Relaxed structures: InAs0.8125P0.1875/Cd0.3125Mg0.6875Se0.625Te0.375 on CdS0.75Te0.25(110)

Each layer is strained to the substrate's lattice, and an alloy is one quasirandom cell.

Bulk InAs0.8125P0.1875, strained in its (110) plane (InAs0.8125P0.1875), relaxed in r2SCAN+rVV10:
{"group": "Pmm2", "cell": {"a": 8.526, "b": 8.571, "c": 12.058}, "sites": [["As", "1b", 0, 0.5, 0.1256], ["As", "1b", 0, 0.5, 0.6255], ["As", "1c", 0.5, 0, 0.6248], ["As", "1d", 0.5, 0.5, 0.1256], ["As", "1d", 0.5, 0.5, 0.6251], ["As", "4i", 0.2489, 0.2471, 0.8763], ["As", "4i", 0.2493, 0.2474, 0.3742], ["In", "2e", 0.2449, 0, 0.5026], ["In", "2e", 0.25, 0, 0.0059], ["In", "2f", 0.2493, 0.5, 0.9988], ["In", "2f", 0.2497, 0.5, 0.4979], ["In", "2g", 0, 0.2442, 0.7478], ["In", "2g", 0, 0.2446, 0.2468], ["In", "2h", 0.5, 0.244, 0.2476], ["In", "2h", 0.5, 0.249, 0.7509], ["P", "1a", 0, 0, 0.1249], ["P", "1a", 0, 0, 0.6252], ["P", "1c", 0.5, 0, 0.1249]]}

Bulk Cd0.3125Mg0.6875Se0.625Te0.375, strained in its (110) plane (5 Cd, 11 Mg, 10 Se and 6 Te atoms), relaxed in r2SCAN+rVV10:
32
Lattice="8.5263 0 0 0 12.058 0 0 0 8.9268" pbc="T T T"
Cd 8.504 0.154 1.114
Te 2.101 4.635 1.117
Mg 4.381 6.172 1.125
Mg 8.396 6.212 1.116
Te 2.114 10.403 1.118
Te 6.396 10.374 1.118
Mg 4.265 12.052 1.144
Se 6.414 4.622 1.161
Mg 6.516 3.215 3.327
Se 8.494 7.505 3.337
Te 4.357 1.521 3.398
Se 8.438 1.538 3.407
Cd 2.057 3.074 3.44
Se 4.313 7.444 3.399
Mg 2.151 8.834 3.375
Mg 6.399 8.954 3.488
Se 6.375 4.558 5.526
Mg 8.385 0.096 5.558
Se 2.161 4.622 5.578
Mg 4.291 6.035 5.579
Cd 8.51 6.091 5.58
Se 6.452 10.441 5.578
Te 2.058 10.467 5.577
Mg 4.378 11.905 5.568
Se 8.468 1.501 7.735
Cd 2.042 3.087 7.719
Mg 6.394 8.956 7.672
Te 4.298 1.472 7.778
Cd 6.461 3.221 7.825
Se 4.316 7.432 7.767
Se 8.489 7.502 7.82
Mg 2.153 8.833 7.784

A superlattice of the two layers (26 As, 10 Cd, 32 In, 22 Mg, 6 P, 20 Se and 12 Te atoms), relaxed in r2SCAN:
128
Lattice="8.5263 0 0 0 12.058 0 0 0 34.9953" pbc="T T T"
As 2.114 4.58 1.009
As 6.411 4.572 1.048
As 2.127 10.496 1.01
As 6.396 10.492 0.962
In 4.269 6.052 1.102
In 8.517 12.006 1.052
In 8.522 6.081 1.176
In 4.269 11.974 1.177
As 8.519 1.537 3.151
As 4.27 1.551 3.217
In 2.127 3.069 3.158
In 6.4 3.095 3.226
As 4.267 7.631 3.201
In 6.398 9.173 3.221
As 8.522 7.641 3.265
In 2.129 9.169 3.265
In -0.001 0.008 5.312
As 2.133 4.57 5.314
P 6.393 4.565 5.332
In 8.482 6.043 5.347
In 4.307 6.055 5.313
P 6.392 10.628 5.328
In 4.263 0.011 5.353
P 2.133 10.63 5.358
As 8.515 1.559 7.447
In 6.395 3.112 7.441
As 4.27 7.599 7.447
In 2.131 9.129 7.431
In 6.395 9.142 7.416
As 4.273 1.564 7.472
In 2.13 3.071 7.463
As 8.519 7.602 7.462
In 4.27 0.071 9.628
In 8.519 0.08 9.624
As 2.129 4.588 9.614
As 6.396 4.58 9.638
In 4.266 6.123 9.632
In 8.522 6.124 9.638
As 2.129 10.607 9.62
As 6.396 10.603 9.606
As 4.269 1.547 11.794
As 8.519 1.539 11.813
In 2.13 3.063 11.757
In 6.395 3.092 11.824
As 4.267 7.612 11.806
As 8.522 7.612 11.804
In 2.13 9.147 11.816
In 6.396 9.149 11.797
In 4.263 0.021 13.941
As 2.133 4.601 13.877
P 6.39 4.595 13.904
In 8.48 6.069 13.936
P 2.136 10.621 13.916
P 6.39 10.634 13.887
In 8.525 0.003 13.969
In 4.306 6.08 13.951
In 6.392 9.026 15.849
In 2.145 2.985 15.919
In 6.388 3.062 15.934
In 2.133 8.982 15.868
As 4.288 1.525 16.089
As 8.508 1.548 16.107
As 4.286 7.517 16.137
As 8.504 7.529 16.094
Mg 4.266 0.087 18.199
Cd 8.502 0.204 18.341
Se 6.407 4.498 18.271
Te 2.122 4.562 18.293
Mg 4.408 6.118 18.334
Mg 8.384 6.128 18.264
Te 2.13 10.448 18.303
Te 6.379 10.428 18.335
Mg 6.513 3.166 20.507
Se 8.48 7.432 20.474
Mg 2.142 8.747 20.489
Te 4.366 1.462 20.556
Cd 2.066 3.005 20.639
Se 4.315 7.385 20.588
Mg 6.394 8.892 20.645
Se 8.432 1.503 20.68
Se 6.367 4.522 22.689
Cd 8.507 6.048 22.746
Te 2.067 10.374 22.706
Se 6.454 10.371 22.738
Mg 4.379 11.829 22.711
Mg 8.399 0.006 22.774
Se 2.164 4.588 22.754
Mg 4.289 5.995 22.767
Mg 6.387 8.911 24.843
Te 4.295 1.403 24.916
Se 8.479 1.438 24.917
Cd 2.048 3.035 24.89
Se 4.315 7.393 24.939
Mg 2.143 8.771 24.943
Cd 6.461 3.149 24.973
Se 8.478 7.458 24.987
Cd 8.506 0.087 27.219
Te 2.109 4.595 27.208
Se 6.418 4.562 27.232
Mg 4.398 6.12 27.204
Mg 8.391 6.154 27.196
Te 2.123 10.343 27.2
Te 6.383 10.326 27.214
Mg 4.259 12.012 27.223
Mg 6.521 3.176 29.406
Se 8.478 7.446 29.412
Mg 2.139 8.748 29.439
Te 4.365 1.473 29.481
Se 8.437 1.491 29.496
Cd 2.061 3.027 29.53
Se 4.311 7.386 29.468
Mg 6.39 8.893 29.574
Se 6.375 4.518 31.59
Mg 4.283 5.986 31.641
Te 2.064 10.375 31.643
Mg 4.378 11.81 31.614
Mg 8.4 12.053 31.601
Se 2.157 4.574 31.674
Cd 8.512 6.053 31.672
Se 6.455 10.362 31.669
Te 4.271 1.425 33.793
Se 8.502 1.396 33.767
Se 4.291 7.464 33.793
Cd 2.025 3.093 33.873
Cd 6.485 3.136 33.879
Se 8.506 7.521 33.907
Mg 6.387 8.988 33.854
Mg 2.15 8.902 33.971
